Relaxed structures from a DFT study of the threading screw (c-type) dislocation in InN (P63mc)

They can include metastable forms and reference structures, such as a clean host or a free molecule. Learned potentials proposed many of the starting structures, and made any amorphous part.

A clean dipole's atoms and cell (168 In and 168 N atoms), relaxed in r2SCAN:
336
Lattice="19.51 -21.4666 2.9038 23.139 21.4666 -3.5209 0 0 5.722" pbc="T T T"
N 17.236 14.819 -2.079
N 27.829 14.792 -2.069
N 26.06 11.716 -2.023
N 18.993 11.756 -2.008
N 22.527 11.739 -1.929
N 20.771 14.83 -1.925
N 24.305 14.815 -1.919
N 22.546 17.908 -1.765
N 26.079 17.898 -1.806
In 29.647 9.647 -1.611
In 15.384 9.721 -1.511
In 27.87 12.729 -1.441
In 17.185 12.763 -1.415
In 18.962 9.724 -1.27
In 26.09 9.677 -1.291
In 20.754 12.773 -1.263
In 24.315 12.755 -1.267
In 18.98 15.83 -1.261
In 27.874 6.601 -1.232
In 17.175 6.693 -1.226
In 22.519 9.704 -1.187
In 22.543 15.831 -1.179
In 26.096 15.818 -1.242
N 36.734 3.633 -1.032
In 24.283 6.646 -1.008
In 20.717 6.653 -1.02
In 20.77 18.899 -1.033
In 24.323 18.897 -1.012
In 29.576 3.439 -0.892
In 18.912 3.607 -0.774
In 22.455 3.601 -0.653
In 25.977 3.599 -0.668
N 33.195 3.947 -0.608
In 34.963 2.505 -0.522
In 38.532 2.557 -0.514
N 4.769 3.623 -0.483
N 34.932 6.731 -0.373
In 20.743 0.549 -0.27
In 17.21 0.582 -0.296
N 32.543 1.868 -0.309
N 8.35 3.628 -0.296
In 24.285 0.539 -0.22
N 32.281 3.097 -0.189
In 27.836 0.55 -0.107
In 36.739 5.599 -0.022
In 22.492 -2.523 0.14
N 10.06 0.487 0.05
In 2.984 2.555 0.085
N 10.13 6.667 0.108
N 33.107 9.689 0.088
In 18.934 -2.512 0.188
In 6.536 2.553 0.159
N 11.997 3.631 0.216
N 31.448 -3.548 0.324
In 26.045 -2.515 0.258
N 31.22 6.627 0.327
N 11.892 9.734 0.333
N 13.519 -3.616 0.365
N 33.181 -6.624 0.535
In 15.383 -2.516 0.467
In 10.111 2.643 0.462
In 33.193 5.837 0.526
N 13.687 6.665 0.544
In 17.177 -5.603 0.624
In 29.585 -2.479 0.612
In 8.298 5.623 0.575
N 29.559 9.681 0.564
In 27.821 -5.567 0.65
N 15.438 9.727 0.662
N 27.824 12.764 0.732
N 34.999 -3.59 0.819
In 31.336 0.41 0.781
In 10.07 8.695 0.848
N 17.218 12.776 0.756
In 29.584 -8.66 0.893
N 33.285 -0.585 0.901
N 27.792 6.567 0.945
N 17.226 6.659 0.942
N 18.989 9.71 0.9
N 26.052 9.67 0.882
N 20.764 12.779 0.907
N 24.298 12.767 0.905
N 19.002 15.852 0.91
N 26.072 15.856 0.931
In 31.349 -5.591 1.025
N 15.527 3.618 0.968
In 11.842 5.633 0.982
In 31.394 8.655 1.016
N 22.515 9.687 0.985
N 22.541 15.858 0.992
N 8.215 -6.677 1.128
In 13.647 -5.659 1.081
N 9.949 -3.574 1.101
N 38.52 -3.558 1.057
N 20.783 18.942 1.14
In 33.124 -8.678 1.214
N 36.769 -0.474 1.219
N 29.415 3.415 1.24
N 20.73 6.606 1.152
N 24.263 6.598 1.165
In 13.612 8.711 1.2
N 24.317 18.942 1.16
In 11.831 -8.711 1.294
N 40.293 -0.476 1.347
In 13.676 2.555 1.326
In 29.635 11.716 1.251
In 15.391 11.776 1.323
In 34.929 -5.662 1.409
In 33.15 -2.646 1.371
N 18.939 3.522 1.401
N 6.447 -3.6 1.54
N 12.726 -0.735 1.472
N 22.456 3.528 1.518
N 25.948 3.518 1.502
In 29.601 5.541 1.508
In 15.391 5.683 1.509
In 27.859 8.65 1.481
In 17.174 8.727 1.524
In 26.088 11.728 1.527
In 18.97 11.763 1.545
In 17.203 14.805 1.473
In 27.866 14.792 1.48
In 10.039 -5.683 1.647
In 11.864 -2.833 1.566
In 22.529 11.747 1.622
In 20.764 14.814 1.626
In 24.318 14.805 1.631
In 8.28 -8.747 1.738
In 36.72 -2.574 1.72
N 35.041 2.645 1.656
N 38.545 2.615 1.658
In 20.731 8.692 1.701
In 24.295 8.684 1.7
In 26.099 17.871 1.743
N 13.634 -0.084 1.782
In 22.551 17.876 1.786
N 4.66 -0.48 1.945
N 8.031 -0.537 1.854
N 17.185 0.429 1.881
N 20.736 0.46 1.903
In 34.966 0.507 1.904
In 18.928 5.641 1.851
In 26.054 5.629 1.9
N 1.164 -0.48 1.982
N 24.277 0.449 1.954
In 22.494 5.636 1.972
In 6.496 -5.678 2.064
N 27.827 0.404 2.063
In 38.522 0.507 2.094
In 42.058 0.509 2.142
In 17.125 2.602 2.111
In 8.231 -2.604 2.207
In 10.006 0.308 2.243
N 36.713 5.686 2.151
N 22.492 -2.6 2.314
N 2.985 2.609 2.259
N 6.551 2.621 2.329
In 20.685 2.586 2.306
In 27.693 2.564 2.321
N 17.161 -17.838 2.41
N 20.716 -17.845 2.381
In 4.727 -2.576 2.425
N 18.907 -2.6 2.368
N 26.072 -2.599 2.43
In 24.21 2.572 2.359
In 36.794 3.562 2.515
N 18.923 -14.793 2.629
N 22.498 -14.792 2.608
N 20.706 -5.643 2.607
N 24.286 -5.638 2.621
In 30.852 2.463 2.634
N 26.07 -14.792 2.726
N 20.711 -11.745 2.731
N 22.498 -8.688 2.725
N 15.329 -2.724 2.663
In 18.995 -0.471 2.747
In 22.505 -0.485 2.75
In 6.417 0.506 2.742
N 10.148 2.546 2.673
In 33.326 3.539 2.713
N 8.341 5.64 2.747
N 33.174 5.695 2.672
N 15.34 -14.793 2.786
N 24.287 -11.733 2.759
N 18.923 -8.704 2.798
N 26.075 -8.666 2.823
N 17.138 -5.679 2.796
N 27.868 -5.586 2.825
N 29.676 -2.488 2.794
In 26.04 -0.478 2.844
In 2.928 0.509 2.756
N 17.132 -11.745 2.862
N 27.853 -11.73 2.937
In 15.677 -0.657 2.92
In 18.944 -18.909 2.988
N 10.117 8.695 3.021
N 15.348 -8.686 3.057
N 29.633 -8.652 3.067
In 20.717 -3.547 3.116
In 24.271 -3.545 3.143
In 29.642 -0.337 3.136
In 4.761 3.578 3.066
In 20.716 -15.841 3.227
N 13.574 -11.715 3.156
N 31.42 -5.554 3.203
In 8.331 3.525 3.248
N 11.908 5.61 3.157
In 35.013 6.654 3.176
N 31.354 8.611 3.196
In 17.159 -15.844 3.295
In 24.267 -15.843 3.274
In 22.499 -6.619 3.339
N 13.545 -5.639 3.259
In 17.195 -3.6 3.296
In 18.944 -12.776 3.43
In 22.499 -12.769 3.388
In 20.728 -9.704 3.441
N 33.173 -8.659 3.387
In 18.961 -6.643 3.423
In 26.056 -6.597 3.441
In 27.834 -3.492 3.36
N 13.662 8.691 3.374
N 29.595 11.701 3.425
In 26.043 -12.768 3.497
In 24.277 -9.686 3.456
N 11.762 -8.689 3.472
N 33.245 -2.525 3.545
N 13.814 2.61 3.471
N 15.435 11.765 3.496
In 15.389 -12.784 3.625
In 17.172 -9.711 3.595
In 27.818 -9.684 3.63
N 34.969 -5.628 3.581
In 33.191 9.657 3.63
In 15.405 -6.64 3.721
In 29.588 -6.594 3.715
N 11.702 -2.638 3.718
In 11.855 3.52 3.741
N 29.535 5.474 3.7
N 15.466 5.658 3.679
In 10.069 6.623 3.655
N 27.813 8.617 3.655
N 17.213 8.704 3.695
N 9.967 -5.648 3.819
In 31.397 6.537 3.849
In 13.622 -9.695 3.918
In 31.351 -9.689 3.918
N 8.213 -8.718 3.912
In 13.615 -3.589 3.916
In 31.332 -3.501 3.872
N 36.762 -2.543 3.895
N 24.279 8.65 3.871
N 20.745 8.661 3.873
In 11.836 9.719 3.881
In 11.864 -12.742 3.998
N 18.965 5.584 4.025
In 33.117 -6.619 4.083
N 35.155 0.573 4.064
N 22.496 5.579 4.143
N 26.025 5.562 4.071
In 13.594 6.648 4.092
In 11.835 -6.658 4.207
N 6.458 -5.615 4.238
N 38.583 0.578 4.266
N 42.077 0.561 4.312
N 17.202 2.482 4.281
In 10.057 -9.747 4.351
In 34.969 -3.64 4.372
N 8.222 -2.501 4.385
In 11.449 -0.499 4.409
In 33.55 -0.669 4.526
N 27.656 2.442 4.491
N 20.7 2.507 4.474
N 24.204 2.495 4.525
In 15.404 3.675 4.518
In 10.022 -3.649 4.643
In 38.515 -3.603 4.607
N 4.708 -2.519 4.599
In 8.266 -6.7 4.676
In 36.849 -0.552 4.773
In 13.734 0.84 4.808
N 18.965 -0.548 4.919
N 22.513 -0.55 4.922
In 40.321 -0.522 4.899
N 2.942 0.562 4.924
N 6.445 0.597 4.901
N 15.443 -0.558 5.036
N 26.081 -0.558 5.017
In 6.504 -3.608 5.09
N 18.942 -18.86 5.16
N 20.697 -3.587 5.291
N 24.289 -3.586 5.318
N 29.749 -0.513 5.317
N 20.713 -15.794 5.4
N 24.281 -15.795 5.446
In 8.203 -0.516 5.398
N 17.143 -15.789 5.468
N 22.497 -6.632 5.512
N 17.109 -3.597 5.473
N 27.891 -3.556 5.537
In 1.189 -0.521 5.535
In 4.71 -0.525 5.502
N 18.926 -12.74 5.602
N 22.501 -12.738 5.56
N 20.712 -9.688 5.613
N 24.29 -9.681 5.63
N 18.918 -6.639 5.596
N 26.085 -6.619 5.616
N 26.069 -12.75 5.669
N 15.351 -12.737 5.799
N 17.136 -9.692 5.767
N 27.854 -9.689 5.803
In 20.722 -17.885 5.931
N 15.346 -6.646 5.893
N 29.643 -6.619 5.888
In 17.181 -17.889 5.961
N 13.562 -9.678 6.091
N 31.401 -9.697 6.092
In 18.942 -14.82 6.179
In 22.495 -14.815 6.158
N 11.794 -12.729 6.169
In 20.72 -5.591 6.156
In 24.272 -5.588 6.171
In 15.39 -14.828 6.333
In 26.047 -14.828 6.274
In 20.721 -11.746 6.282
In 24.273 -11.739 6.308
In 18.949 -8.676 6.349
In 22.498 -8.665 6.275
In 17.17 -11.755 6.411
In 26.048 -8.655 6.372
N 11.766 -6.64 6.386
In 27.815 -11.745 6.486
N 9.999 -9.739 6.528
In 15.404 -8.689 6.607
In 13.627 -11.745 6.706
